Relaxed surfaces of ZnSn4Sc5Pd4Pt5 (Imm2)

Miller indices refer to the conventional cell with roughly a = 4.6 Å, b = 22.8 Å, c = 6.5 Å. A slab's termination, or an adsorbate's site, needn't be the most stable one. Unless it was free, the lattice is the bulk crystal's, which may come from another functional.

A (010) slab (4 Pd, 5 Pt, 5 Sc, 4 Sn and 1 Zn atoms), relaxed in r2SCAN:
19
Lattice="4.57 0 0 0 6.5595 0 0 0 23.9905" pbc="T T F"
Sn 0 6.539 7.358
Sc 0 3.349 7.534
Pd 2.285 1.514 7.648
Pt 2.285 4.987 7.752
Pt 0 1.603 9.726
Sn 2.285 3.239 9.778
Pd 0 5.059 9.834
Sc 2.285 0.081 9.972
Zn 0 0.01 11.995
Sc 0 3.1 11.995
Pt 2.285 4.832 11.995
Sc 2.285 0.081 14.018
Sn 2.285 3.239 14.212
Pd 0 5.059 14.157
Pt 0 1.603 14.265
Pt 2.285 4.987 16.238
Pd 2.285 1.514 16.343
Sc 0 3.349 16.456
Sn 0 6.539 16.632

A (100) slab (20 Pd, 25 Pt, 25 Sc, 20 Sn and 5 Zn atoms), relaxed in r2SCAN:
95
Lattice="6.5595 0 0 0 22.6406 0 0 0 24.04" pbc="T T F"
Sn 0.009 4.529 7.256
Sn 0.009 18.111 7.256
Sc 3.289 4.471 7.416
Sn 0.055 9.063 7.351
Sn 0.055 13.578 7.351
Sc 3.289 18.169 7.416
Sc 3.131 0 7.532
Sc 3.247 9.155 7.496
Sc 3.247 13.486 7.496
Zn 0.092 0 7.584
Pt 1.538 2.221 7.605
Pd 5.1 2.181 7.62
Pt 1.653 6.791 7.628
Pd 5.015 6.804 7.562
Pt 1.653 15.85 7.628
Pd 5.015 15.836 7.562
Pt 1.538 20.42 7.605
Pd 5.1 20.46 7.62
Pt 1.585 11.32 7.738
Pt 4.851 0 9.75
Sn 3.269 2.242 9.699
Pd 1.597 4.512 9.713
Pt 4.92 4.496 9.692
Sn 3.294 6.765 9.721
Pt 4.825 9.073 9.668
Zn 3.28 11.32 9.731
Sc 6.333 11.32 9.747
Pt 4.825 13.567 9.668
Sn 3.294 15.875 9.721
Pd 1.597 18.129 9.713
Pt 4.92 18.145 9.692
Sn 3.269 20.398 9.699
Sc 0.055 2.107 9.801
Sc 0.019 6.829 9.763
Pd 1.657 9.153 9.766
Pd 1.657 13.487 9.766
Sc 0.019 15.811 9.763
Sc 0.055 20.533 9.801
Zn 0.025 0 12.02
Sc 3.088 0 12.02
Pd 4.942 2.068 12.02
Pt 1.619 2.275 12.02
Sc 3.311 4.497 12.02
Sn 6.54 4.556 12.02
Pd 4.885 6.826 12.02
Pt 1.775 6.961 12.02
Sn 6.514 9.102 12.02
Sc 3.38 9.293 12.02
Pt 1.588 11.32 12.02
Sc 3.38 13.348 12.02
Sn 6.514 13.538 12.02
Pt 1.775 15.68 12.02
Pd 4.885 15.814 12.02
Sc 3.311 18.144 12.02
Sn 6.54 18.085 12.02
Pt 1.619 20.366 12.02
Pd 4.942 20.572 12.02
Sc 0.055 2.107 14.239
Sc 0.055 20.533 14.239
Pt 4.851 0 14.29
Sn 3.269 2.242 14.341
Pd 1.597 4.512 14.327
Pt 4.92 4.496 14.349
Sc 0.019 6.829 14.277
Sn 3.294 6.765 14.32
Pd 1.657 9.153 14.274
Zn 3.28 11.32 14.309
Sc 6.333 11.32 14.294
Pd 1.657 13.487 14.274
Sc 0.019 15.811 14.277
Sn 3.294 15.875 14.32
Pd 1.597 18.129 14.327
Pt 4.92 18.145 14.349
Sn 3.269 20.398 14.341
Pt 4.825 9.073 14.372
Pt 4.825 13.567 14.372
Pt 1.585 11.32 16.302
Pt 1.538 2.221 16.436
Pd 5.1 2.181 16.42
Pt 1.653 6.791 16.412
Pt 1.653 15.85 16.412
Pt 1.538 20.42 16.436
Pd 5.1 20.46 16.42
Zn 0.092 0 16.456
Sc 3.131 0 16.508
Pd 5.015 6.804 16.478
Sc 3.247 9.155 16.544
Sc 3.247 13.486 16.544
Pd 5.015 15.836 16.478
Sc 3.289 4.471 16.624
Sc 3.289 18.169 16.624
Sn 0.055 9.063 16.689
Sn 0.055 13.578 16.689
Sn 0.009 4.529 16.784
Sn 0.009 18.111 16.784

A (152) slab (20 Pd, 25 Pt, 25 Sc, 20 Sn and 5 Zn atoms), relaxed in r2SCAN with the first 19 atoms held:
95
Lattice="11.2502 0 0 3.6569 13.1348 0 0 0 24.3592" pbc="T T F"
Sc 9.287 9.156 12.043
Pd 6.625 1.15 12.122
Pt 4.688 6.49 12.133
Pt 12.172 9.105 12.129
Sc 5.661 11.509 12.112
Pd 14.106 11.537 12.141
Pt 8.401 11.723 12.121
Sn 11.239 11.674 12.133
Pt 1.043 1.116 12.173
Sc 9.469 1.148 12.172
Sn 3.821 1.217 12.175
Sn 11.302 3.815 12.158
Pd 2.856 3.894 12.191
Sc 5.7 3.851 12.216
Pt 8.525 3.866 12.245
Sn 7.526 6.503 12.182
Zn 3.784 9.07 12.189
Sc 1.948 6.602 12.316
Pd 10.394 6.563 12.306
Sn 3.816 1.24 7.405
Sn 11.299 3.947 7.44
Sn 7.453 6.538 7.397
Sn 3.653 9.146 7.462
Sc 9.425 1.35 7.56
Sc 5.676 3.874 7.57
Sc 1.908 6.558 7.631
Sc 5.574 11.786 7.644
Pd 6.596 1.064 7.72
Pt 0.987 1.331 7.715
Pd 2.821 3.819 7.703
Pd 10.231 6.458 7.687
Sc 9.325 9.239 7.662
Pt 12.091 9.178 7.708
Pt 8.36 11.757 7.71
Pt 8.484 3.95 7.76
Pt 4.726 6.607 7.828
Pd 6.462 9.144 7.771
Zn 11.027 11.614 7.769
Sc 13.006 10.536 9.738
Pt 12.119 13.121 9.741
Pd 10.308 2.633 9.829
Pd 6.598 5.29 9.825
Pt 8.384 7.892 9.786
Pt 4.603 10.478 9.826
Sn 3.639 13.053 9.799
Sc 1.916 2.547 9.898
Pt 4.73 2.588 9.88
Sn 7.495 2.597 9.882
Sn 3.764 5.203 9.874
Sn 11.193 7.879 9.864
Zn 7.457 10.448 9.853
Sc 9.317 12.901 9.852
Pd 6.507 13.017 9.871
Sc 9.417 5.258 9.951
Pt 12.241 5.313 9.959
Pd 2.834 7.946 9.986
Sc 5.657 7.981 10.054
Sc 5.618 7.835 14.292
Sc 13.257 10.124 14.403
Sn 7.55 10.327 14.419
Pt 4.741 10.394 14.426
Sn 3.748 12.971 14.449
Sn 7.633 2.399 14.479
Sc 2.014 2.49 14.476
Pd 10.506 2.528 14.488
Sn 3.863 5.111 14.5
Pd 6.708 5.102 14.479
Pt 12.302 5.167 14.483
Zn 11.326 7.725 14.53
Pt 8.567 7.773 14.463
Pd 10.477 10.265 14.48
Pd 6.572 12.946 14.455
Sc 9.413 12.935 14.463
Pt 12.24 12.864 14.496
Pt 4.858 2.505 14.636
Sc 9.557 5.239 14.617
Sc 2.001 6.54 16.548
Pt 4.875 6.549 16.503
Pt 1.054 1.147 16.613
Pt 8.518 3.791 16.574
Zn 7.548 6.366 16.574
Pd 6.694 8.87 16.605
Pt 12.346 9.07 16.604
Pt 8.5 11.582 16.611
Pd 14.082 11.58 16.616
Pd 6.604 1.053 16.685
Pd 2.833 3.706 16.704
Sc 9.541 8.988 16.678
Sc 9.501 1.141 16.797
Sc 5.771 3.858 16.824
Sc 5.702 11.627 16.784
Sn 3.835 1.11 16.907
Sn 11.309 3.771 16.921
Sn 3.895 9.043 16.879
Sn 11.296 11.64 16.946

A (110) slab (12 Pd, 15 Pt, 15 Sc, 12 Sn and 3 Zn atoms), relaxed in r2SCAN with the first 22 atoms held:
57
Lattice="6.5595 0 0 -3.2798 11.5486 0 0 0 27.9309" pbc="T T F"
Sn -0.019 8.925 11.491
Sc 3.341 9.075 11.522
Pt 1.58 11.096 11.93
Sc 0.061 1.57 12.338
Sn 3.26 1.72 12.368
Pd 1.619 3.92 12.812
Pt 4.973 3.917 12.812
Sc 0.033 6.249 13.282
Sn 3.273 6.189 13.27
Pt -1.703 8.437 13.724
Pd 1.715 8.584 13.754
Sc -0.183 10.644 14.17
Zn 3.305 10.644 14.17
Pd 4.994 1.156 14.585
Pt 1.576 1.303 14.615
Sc 3.313 3.491 15.057
Sn -0.006 3.551 15.069
Pt 1.694 5.823 15.527
Pd 4.898 5.82 15.527
Sn -0.019 8.02 15.971
Sc 3.341 8.17 16.001
Pt 1.58 10.192 16.409
Sn 3.315 2.641 7.8
Pt 4.868 0.383 7.91
Sc -0.075 2.533 7.984
Pd 1.673 4.836 8.433
Pt 4.947 4.821 8.524
Sn 3.29 7.104 8.603
Sc 0.03 7.184 8.77
Pd 1.794 9.395 9.227
Pt -1.733 9.295 9.382
Sc -0.189 11.515 9.732
Zn -3.22 11.514 9.763
Pt 1.561 2.198 10.061
Pd 4.98 2.187 10.234
Sc 3.274 4.427 10.581
Sn 0.039 4.495 10.603
Pd -1.676 6.669 11.016
Pt 1.676 6.804 10.989
Sc 0.048 0.72 16.782
Sn 3.251 0.823 16.871
Pd 1.595 3.058 17.318
Pt 4.924 3.058 17.322
Sn 3.293 5.288 17.715
Sc 0.024 5.362 17.738
Pt -1.736 7.575 18.306
Pd 1.771 7.731 18.294
Zn 3.371 9.808 18.541
Sc -0.139 9.756 18.664
Pt 1.529 0.41 18.948
Pd 5.061 0.378 18.915
Sc 3.291 2.548 19.553
Sn -0.002 2.577 19.733
Pt 1.682 4.823 19.802
Pd 4.993 4.866 19.846
Sc 3.249 6.961 20.386
Sn 0.065 7.046 20.497
